Relaxed structures from a DFT study of Sb on P's site at the antiphase boundary on (110) in GaP (F-43m); after sliding sideways from the ideal structure

They can include metastable forms, forms that only their symmetry keeps from distorting, and reference structures, such as a clean host or a free molecule. Many lattices were held, and may come from another functional. Learned potentials proposed many of the starting structures, and made any amorphous part.

A periodic cell with the fault and a point defect at one site (108 Ga, 107 P and 1 Sb atoms), relaxed in r2SCAN:
216
Lattice="0 10.9329 0 -11.5961 0 0 0 0 34.8195" pbc="T T T"
P -7.732 4.302 0.938
P -3.867 4.301 0.938
P -0.001 4.303 0.938
P -7.732 9.768 0.938
P -3.867 9.769 0.938
P -0.001 9.768 0.938
Ga -9.665 2.938 0.953
Ga -5.8 2.938 0.955
Ga -1.934 2.938 0.955
Ga -9.665 8.404 0.956
Ga -5.799 8.404 0.955
Ga -1.934 8.404 0.955
Ga -7.732 0.205 2.856
Ga -3.867 0.206 2.857
Ga -0.002 0.205 2.856
P -9.665 1.57 2.893
P -5.8 1.571 2.898
P -1.934 1.571 2.898
Ga -7.732 5.672 2.858
Ga -3.867 5.67 2.858
Ga -0.002 5.672 2.858
P -9.665 7.036 2.898
P -5.799 7.037 2.897
P -1.935 7.037 2.897
Ga -9.665 2.957 4.822
Ga -5.8 2.955 4.832
Ga -1.934 2.956 4.832
P -7.732 4.315 4.778
P -3.867 4.313 4.779
P -0.002 4.316 4.779
Ga -9.665 8.422 4.83
Ga -5.799 8.422 4.829
Ga -1.935 8.422 4.829
P -7.732 9.779 4.775
P -3.867 9.782 4.777
P -0.002 9.779 4.775
P -9.665 1.503 6.731
P -5.801 1.502 6.747
P -1.933 1.502 6.748
P -9.665 6.973 6.749
P -5.798 6.972 6.746
P -1.936 6.972 6.746
Ga -7.733 0.085 6.784
Ga -3.867 0.086 6.788
Ga -0.001 0.085 6.784
Ga -7.732 5.556 6.787
Ga -3.867 5.553 6.787
Ga -0.002 5.556 6.788
P -9.665 2.592 8.649
Ga -7.733 4.012 8.63
Ga -3.867 4.004 8.628
Ga -0.001 4.012 8.631
Ga -7.731 9.475 8.631
Ga -3.867 9.477 8.633
Ga -0.003 9.475 8.631
P -5.803 2.594 8.668
P -1.931 2.594 8.668
P -9.665 8.058 8.674
P -5.798 8.057 8.67
P -1.935 8.057 8.67
Ga -9.665 1.143 10.554
Ga -5.804 1.148 10.588
Ga -1.93 1.148 10.588
P -7.731 5.246 10.644
P -3.867 5.234 10.639
P -0.002 5.246 10.645
Ga -9.664 6.603 10.591
Ga -5.792 6.598 10.582
Ga -1.941 6.598 10.582
P -7.732 10.715 10.64
P -3.867 10.732 10.635
P -0.001 10.715 10.64
P -9.664 2.525 12.477
P -5.798 2.527 12.53
P -1.934 2.527 12.53
P -9.664 7.99 12.524
P -5.775 7.995 12.502
P -1.958 7.995 12.502
Ga -7.714 9.334 12.547
Ga -0.019 9.334 12.547
Ga -7.727 3.893 12.571
Ga -3.866 3.897 12.575
Ga -0.005 3.893 12.571
Ga -3.866 9.384 12.555
Ga -9.664 1.052 14.323
Ga -5.801 1.165 14.475
Ga -1.93 1.165 14.475
P -7.704 5.303 14.47
P -3.866 5.266 14.498
P -0.027 5.303 14.471
Ga -9.664 6.636 14.479
Ga -5.779 6.658 14.459
Ga -1.952 6.659 14.459
P -7.707 10.687 14.467
P -3.865 10.734 14.495
P -0.025 10.687 14.467
Sb -9.663 2.523 16.426
P -5.771 2.526 16.427
P -1.96 2.526 16.427
Ga -3.865 3.895 16.427
Ga -7.589 4.01 16.426
Ga -0.141 4.011 16.426
P -9.663 7.993 16.427
P -5.792 7.999 16.427
P -1.938 7.998 16.427
Ga -7.731 9.359 16.426
Ga -3.865 9.373 16.427
Ga 0.001 9.359 16.426
Ga -5.8 1.164 18.378
Ga -1.929 1.164 18.378
P -7.702 5.303 18.382
P -3.864 5.265 18.356
P -0.026 5.303 18.382
Ga -9.663 6.634 18.373
Ga -5.777 6.658 18.394
Ga -1.951 6.658 18.395
P -7.706 10.686 18.386
P -3.865 10.733 18.359
P -0.024 10.686 18.386
Ga -9.663 1.052 18.529
P -5.796 2.526 20.323
P -1.932 2.526 20.323
Ga -7.725 3.892 20.281
Ga -3.864 3.895 20.279
Ga -0.003 3.892 20.281
P -9.663 7.988 20.329
Ga -7.712 9.333 20.306
Ga -0.017 9.333 20.306
Ga -3.865 9.383 20.298
P -9.662 2.524 20.376
P -5.773 7.994 20.352
P -1.956 7.994 20.352
P -7.728 5.245 22.209
P -3.864 5.233 22.214
P 0 5.245 22.208
P -11.595 10.714 22.213
P -7.73 10.714 22.213
P -3.864 10.731 22.219
Ga -9.662 1.142 22.299
Ga -5.802 1.146 22.265
Ga -1.927 1.146 22.265
Ga -9.662 6.602 22.261
Ga -5.79 6.597 22.272
Ga -1.939 6.597 22.272
P -9.662 2.592 24.203
P -5.8 2.593 24.185
P -1.928 2.594 24.185
Ga -11.594 4.012 24.223
Ga -7.73 4.011 24.223
Ga -3.864 4.003 24.226
P -9.662 8.058 24.178
P -5.796 8.057 24.182
P -1.932 8.057 24.182
Ga -7.728 9.475 24.222
Ga -3.864 9.476 24.22
Ga 0 9.475 24.222
Ga -11.594 0.085 26.068
Ga -7.73 0.085 26.068
Ga -3.864 0.087 26.065
P -9.662 1.503 26.121
P -5.798 1.503 26.105
P -1.93 1.503 26.105
Ga -11.595 5.557 26.065
Ga -7.729 5.557 26.065
Ga -3.864 5.554 26.065
P -9.662 6.974 26.103
P -5.795 6.972 26.107
P -1.933 6.972 26.107
Ga -9.663 2.958 28.03
Ga -5.798 2.956 28.021
Ga -1.931 2.957 28.021
Ga -9.663 8.423 28.022
Ga -5.796 8.423 28.023
Ga -1.933 8.423 28.023
P -7.73 4.317 28.074
P -3.865 4.314 28.074
P 0.001 4.317 28.074
P -7.729 9.78 28.077
P -3.865 9.782 28.075
P 0 9.781 28.077
Ga -7.73 0.206 29.996
Ga -3.865 0.207 29.995
Ga 0 0.206 29.996
P -9.663 1.571 29.959
P -5.798 1.572 29.954
P -1.932 1.572 29.954
Ga -7.73 5.673 29.995
Ga -3.865 5.672 29.995
Ga 0 5.673 29.995
P -9.663 7.038 29.954
P -5.797 7.038 29.955
P -1.933 7.038 29.955
Ga -9.664 2.939 31.899
Ga -5.799 2.938 31.897
Ga -1.933 2.938 31.897
P -7.731 4.303 31.914
P -3.866 4.302 31.914
P 0 4.303 31.914
Ga -9.664 8.405 31.897
Ga -5.798 8.405 31.897
Ga -1.934 8.405 31.897
P -7.731 9.769 31.915
P -3.866 9.77 31.914
P -0.001 9.769 31.915
Ga -7.732 0.204 33.836
Ga -3.866 0.205 33.836
Ga -0.001 0.204 33.836
P -9.664 1.57 33.836
P -5.799 1.571 33.836
P -1.933 1.571 33.836
Ga -7.731 5.671 33.836
Ga -3.866 5.67 33.836
Ga -0.001 5.671 33.836
P -9.664 7.037 33.836
P -5.798 7.037 33.836
P -1.934 7.037 33.836
